Relaxed crystal structures

Cd2ZnAs2 (I41/acd), relaxed in r2SCAN+rVV10:
{"group": "I4_1/acd", "origin": 2, "cell": {"a": 12.379, "c": 24.66}, "sites": [["Cd", "32g", 0.1456, 0.3713, 0.0566], ["Cd", "32g", 0.1025, 0.6411, 0.0734], ["Zn", "32g", 0.1243, 0.113, 0.0593], ["As", "32g", 0.2397, 0.2378, 0.1271], ["As", "16d", 0, 0.25, 0.0045], ["As", "16e", 0.232, 0, 0.25]]}

MgCd5As4 (I41/a), relaxed in r2SCAN+rVV10:
{"group": "I4_1/a", "origin": 2, "cell": {"a": 12.588, "c": 25.323}, "sites": [["Cd", "16f", 0.1362, 0.8807, 0.0532], ["Cd", "16f", 0.3501, 0.8623, 0.948], ["Cd", "16f", 0.1083, 0.1404, 0.073], ["Cd", "16f", 0.3895, 0.1428, 0.9273], ["Mg", "16f", 0.1239, 0.6249, 0.0634], ["Cd", "16f", 0.3851, 0.5985, 0.9394], ["As", "16f", 0.2449, 0.7608, 0.1215], ["As", "16f", 0.2572, 0.746, 0.8742], ["As", "8e", 0, 0.25, 0.9989], ["As", "8e", 0, 0.25, 0.5001], ["As", "16f", 0.2341, 0.4975, 0.2532]]}

MgCd2Sb2 (I41/acd), relaxed in r2SCAN+rVV10:
{"group": "I4_1/acd", "origin": 2, "cell": {"a": 13.341, "c": 26.723}, "sites": [["Cd", "32g", 0.1363, 0.3677, 0.0492], ["Cd", "32g", 0.1228, 0.6328, 0.0756], ["Mg", "32g", 0.1178, 0.1238, 0.0602], ["Sb", "32g", 0.2369, 0.2565, 0.1246], ["Sb", "16d", 0, 0.25, -0.0094], ["Sb", "16e", 0.2341, 0, 0.25]]}

MgCd5As4 (Ibca), relaxed in r2SCAN+rVV10:
{"group": "Ibca", "cell": {"a": 12.598, "b": 12.578, "c": 25.348}, "sites": [["Cd", "16f", 0.1413, 0.3776, 0.0516], ["Cd", "16f", 0.1077, 0.6401, 0.0725], ["Mg", "16f", 0.1234, 0.1219, 0.0622], ["Cd", "16f", 0.8844, 0.1059, 0.197], ["Cd", "16f", 0.6073, 0.1369, 0.1762], ["Cd", "16f", 0.1456, 0.1347, 0.1881], ["As", "16f", 0.247, 0.2577, 0.1212], ["As", "16f", 0.9996, 0.0107, 0.1238], ["As", "8e", 0, 0.25, 0.0012], ["As", "8e", 0, 0.25, 0.2517], ["As", "8d", 0.25, 0.0225, 0], ["As", "8c", 0.2396, 0, 0.25]]}

LiCd5As3Se (Ibca), relaxed in r2SCAN+rVV10:
{"group": "Ibca", "cell": {"a": 12.595, "b": 12.642, "c": 24.828}, "sites": [["Cd", "16f", 0.1331, 0.3766, 0.0526], ["Cd", "16f", 0.1113, 0.6348, 0.0816], ["Li", "16f", 0.1279, 0.1241, 0.0594], ["Cd", "16f", 0.8865, 0.1031, 0.1999], ["Cd", "16f", 0.6099, 0.1307, 0.1742], ["Cd", "16f", 0.1451, 0.1405, 0.1867], ["As", "16f", 0.2465, 0.2619, 0.1194], ["As", "16f", 1.0013, 0.0195, 0.1217], ["Se", "8e", 0, 0.25, -0.0054], ["As", "8e", 0, 0.25, 0.2551], ["Se", "8d", 0.25, 0.0199, 0], ["As", "8c", 0.2337, 0, 0.25]]}

MgCd5As4 (Pmmn), relaxed in r2SCAN+rVV10:
{"group": "Pmmn", "origin": 1, "cell": {"a": 8.928, "b": 8.975, "c": 12.553}, "sites": [["Cd", "4e", 0, 0.2162, 0.851], ["Cd", "4f", 0.2158, 0, 0.6391], ["Cd", "4e", 0, 0.2836, 0.1295], ["Cd", "4f", 0.286, 0, 0.3745], ["Mg", "4e", 0, 0.2451, 0.3872], ["Cd", "4f", 0.244, 0, 0.1074], ["As", "2a", 0, 0, -0.0053], ["As", "2a", 0, 0, 0.4941], ["As", "2b", 0, 0.5, 0.9899], ["As", "2b", 0, 0.5, 0.4808], ["As", "8g", 0.2568, 0.2557, 0.7463]]}

MgCd5As4 (Pbca), relaxed in r2SCAN+rVV10:
{"group": "Pbca", "cell": {"a": 12.61, "b": 12.606, "c": 12.624}, "sites": [["Mg", "8c", 0.3792, 0.1386, 0.3809], ["Cd", "8c", 0.3679, 0.3961, 0.1496], ["Cd", "8c", 0.1464, 0.3711, 0.4022], ["Cd", "8c", 0.9028, 0.6526, 0.8604], ["Cd", "8c", 0.8837, 0.8908, 0.6416], ["Cd", "8c", 0.6445, 0.8737, 0.8906], ["As", "8c", 0.2514, 0.2483, 0.2538], ["As", "8c", 0.9801, 0.0033, 0.2417], ["As", "8c", 0.2547, 0.9811, -0.0004], ["As", "8c", -0.0039, 0.248, 0.9886]]}
